Relaxed crystal structures

Li3Sc2Zr2S8 (P-3m1), relaxed in r2SCAN:
{"group": "P-3m1", "cell": {"a": 3.665, "c": 24.507}, "sites": [["Li", "1a", 0, 0, 0], ["S", "2d", "1/3", "2/3", 0.0645], ["Sc", "2d", "2/3", "1/3", 0.1242], ["S", "2c", 0, 0, 0.1844], ["Li", "2d", "1/3", "2/3", 0.2465], ["S", "2d", "2/3", "1/3", 0.3126], ["Zr", "2c", 0, 0, 0.3766], ["S", "2d", "1/3", "2/3", 0.435]]}

Li3ScS3 (P63mc), relaxed in r2SCAN:
{"group": "P6_3mc", "cell": {"a": 3.796, "c": 18.452}, "sites": [["Sc", "2a", 0, 0, 0], ["S", "2b", "1/3", "2/3", 0.0799], ["Li", "2b", "2/3", "1/3", 0.1552], ["S", "2a", 0, 0, 0.2512], ["Li", "2b", "1/3", "2/3", 0.2323], ["Li", "2b", "2/3", "1/3", 0.331], ["S", "2b", "1/3", "2/3", 0.4261]]}

Li7Sc3Zr3S13 (P3m1), relaxed in r2SCAN:
{"group": "P3m1", "cell": {"a": 3.688, "c": 40.072}, "sites": [["S", "1c", "2/3", "1/3", 0], ["Zr", "1a", 0, 0, 0.0354], ["S", "1b", "1/3", "2/3", 0.0743], ["Li", "1c", "2/3", "1/3", 0.1148], ["S", "1a", 0, 0, 0.1527], ["Sc", "1b", "1/3", "2/3", 0.1893], ["S", "1c", "2/3", "1/3", 0.2256], ["Li", "1a", 0, 0, 0.2652], ["S", "1b", "1/3", "2/3", 0.3044], ["Sc", "1c", "2/3", "1/3", 0.3408], ["S", "1a", 0, 0, 0.3773], ["Li", "1b", "1/3", "2/3", 0.4162], ["S", "1c", "2/3", "1/3", 0.4561], ["Sc", "1a", 0, 0, 0.4923], ["S", "1b", "1/3", "2/3", 0.529], ["Li", "1c", "2/3", "1/3", 0.5665], ["S", "1a", 0, 0, 0.6073], ["Zr", "1b", "1/3", "2/3", 0.6452], ["S", "1c", "2/3", "1/3", 0.6841], ["Li", "1a", 0, 0, 0.7192], ["Li", "1c", "2/3", "1/3", 0.7546], ["S", "1b", "1/3", "2/3", 0.7636], ["Li", "1a", 0, 0, 0.8011], ["S", "1c", "2/3", "1/3", 0.8442], ["Zr", "1b", "1/3", "2/3", 0.8829], ["S", "1a", 0, 0, 0.9183]]}

NaLi2ScS3 (P3m1), relaxed in r2SCAN:
{"group": "P3m1", "cell": {"a": 3.867, "c": 10.231}, "sites": [["Sc", "1a", 0, 0, 0], ["S", "1b", "1/3", "2/3", 0.1443], ["Na", "1c", "2/3", "1/3", 0.3015], ["Li", "1b", "1/3", "2/3", 0.4871], ["S", "1a", 0, 0, 0.5148], ["Li", "1c", "2/3", "1/3", 0.6439], ["S", "1c", "2/3", "1/3", 0.8747]]}

Li3Zn2ScS5 (P3m1), relaxed in r2SCAN:
{"group": "P3m1", "cell": {"a": 3.803, "c": 15.531}, "sites": [["Sc", "1a", 0, 0, 0], ["S", "1c", "2/3", "1/3", 0.0878], ["Zn", "1c", "2/3", "1/3", 0.2386], ["S", "1a", 0, 0, 0.2877], ["Zn", "1a", 0, 0, 0.4382], ["S", "1b", "1/3", "2/3", 0.4934], ["Li", "1c", "2/3", "1/3", 0.6009], ["Li", "1b", "1/3", "2/3", 0.707], ["S", "1a", 0, 0, 0.7027], ["Li", "1c", "2/3", "1/3", 0.8105], ["S", "1b", "1/3", "2/3", 0.9079]]}

Li5Zn6Sc3S13 (P3m1), relaxed in r2SCAN:
{"group": "P3m1", "cell": {"a": 3.773, "c": 40.154}, "sites": [["Sc", "1a", 0, 0, 0], ["S", "1b", "1/3", "2/3", 0.0344], ["Zn", "1b", "1/3", "2/3", 0.0924], ["S", "1c", "2/3", "1/3", 0.1121], ["Zn", "1c", "2/3", "1/3", 0.1702], ["S", "1a", 0, 0, 0.1901], ["Zn", "1a", 0, 0, 0.2483], ["S", "1c", "2/3", "1/3", 0.2682], ["Zn", "1c", "2/3", "1/3", 0.3264], ["S", "1b", "1/3", "2/3", 0.3462], ["Zn", "1b", "1/3", "2/3", 0.4043], ["S", "1a", 0, 0, 0.4241], ["Zn", "1a", 0, 0, 0.482], ["S", "1c", "2/3", "1/3", 0.5042], ["Li", "1b", "1/3", "2/3", 0.5456], ["S", "1a", 0, 0, 0.5841], ["Sc", "1c", "2/3", "1/3", 0.6197], ["S", "1b", "1/3", "2/3", 0.6552], ["Li", "1a", 0, 0, 0.6942], ["S", "1c", "2/3", "1/3", 0.735], ["Li", "1b", "1/3", "2/3", 0.7357], ["Li", "1a", 0, 0, 0.7763], ["S", "1b", "1/3", "2/3", 0.8148], ["Sc", "1c", "2/3", "1/3", 0.8504], ["S", "1a", 0, 0, 0.8859], ["Li", "1b", "1/3", "2/3", 0.9253], ["S", "1c", "2/3", "1/3", 0.9643]]}

Li7Zn5Sc3S13 (P3m1), relaxed in r2SCAN:
{"group": "P3m1", "cell": {"a": 3.788, "c": 40.558}, "sites": [["Sc", "1a", 0, 0, 0], ["S", "1b", "1/3", "2/3", 0.0341], ["Li", "1c", "2/3", "1/3", 0.0762], ["S", "1a", 0, 0, 0.1121], ["Li", "1b", "1/3", "2/3", 0.119], ["Li", "1a", 0, 0, 0.1686], ["S", "1b", "1/3", "2/3", 0.2005], ["Li", "1c", "2/3", "1/3", 0.2147], ["Zn", "1b", "1/3", "2/3", 0.2581], ["S", "1c", "2/3", "1/3", 0.2785], ["Zn", "1c", "2/3", "1/3", 0.337], ["S", "1a", 0, 0, 0.3554], ["Zn", "1a", 0, 0, 0.414], ["S", "1c", "2/3", "1/3", 0.4325], ["Zn", "1c", "2/3", "1/3", 0.4912], ["S", "1a", 0, 0, 0.5097], ["Zn", "1a", 0, 0, 0.568], ["S", "1b", "1/3", "2/3", 0.5884], ["Li", "1c", "2/3", "1/3", 0.6327], ["S", "1a", 0, 0, 0.668], ["Sc", "1b", "1/3", "2/3", 0.704], ["S", "1c", "2/3", "1/3", 0.7382], ["Li", "1a", 0, 0, 0.7802], ["S", "1b", "1/3", "2/3", 0.816], ["Sc", "1c", "2/3", "1/3", 0.852], ["S", "1a", 0, 0, 0.8862], ["Li", "1b", "1/3", "2/3", 0.9282], ["S", "1c", "2/3", "1/3", 0.964]]}

Li6Fe3Sc5S14 (P3m1), relaxed in r2SCAN:
{"group": "P3m1", "cell": {"a": 3.728, "c": 42.882}, "sites": [["S", "1c", "2/3", "1/3", 0], ["Fe", "1b", "1/3", "2/3", 0.0186], ["S", "1b", "1/3", "2/3", 0.0731], ["Sc", "1a", 0, 0, 0.106], ["S", "1c", "2/3", "1/3", 0.1397], ["Li", "1b", "1/3", "2/3", 0.1766], ["S", "1a", 0, 0, 0.2132], ["Sc", "1c", "2/3", "1/3", 0.2469], ["S", "1b", "1/3", "2/3", 0.2806], ["Li", "1a", 0, 0, 0.3175], ["S", "1c", "2/3", "1/3", 0.3542], ["Sc", "1b", "1/3", "2/3", 0.3879], ["S", "1a", 0, 0, 0.4215], ["Li", "1c", "2/3", "1/3", 0.4584], ["S", "1b", "1/3", "2/3", 0.4951], ["Sc", "1a", 0, 0, 0.5288], ["S", "1c", "2/3", "1/3", 0.5625], ["Li", "1b", "1/3", "2/3", 0.5994], ["S", "1a", 0, 0, 0.6361], ["Sc", "1c", "2/3", "1/3", 0.6698], ["S", "1b", "1/3", "2/3", 0.7034], ["Li", "1a", 0, 0, 0.7404], ["S", "1c", "2/3", "1/3", 0.7764], ["Li", "1b", "1/3", "2/3", 0.7891], ["Fe", "1c", "2/3", "1/3", 0.8302], ["S", "1b", "1/3", "2/3", 0.85], ["Fe", "1b", "1/3", "2/3", 0.9042], ["S", "1a", 0, 0, 0.9217]]}
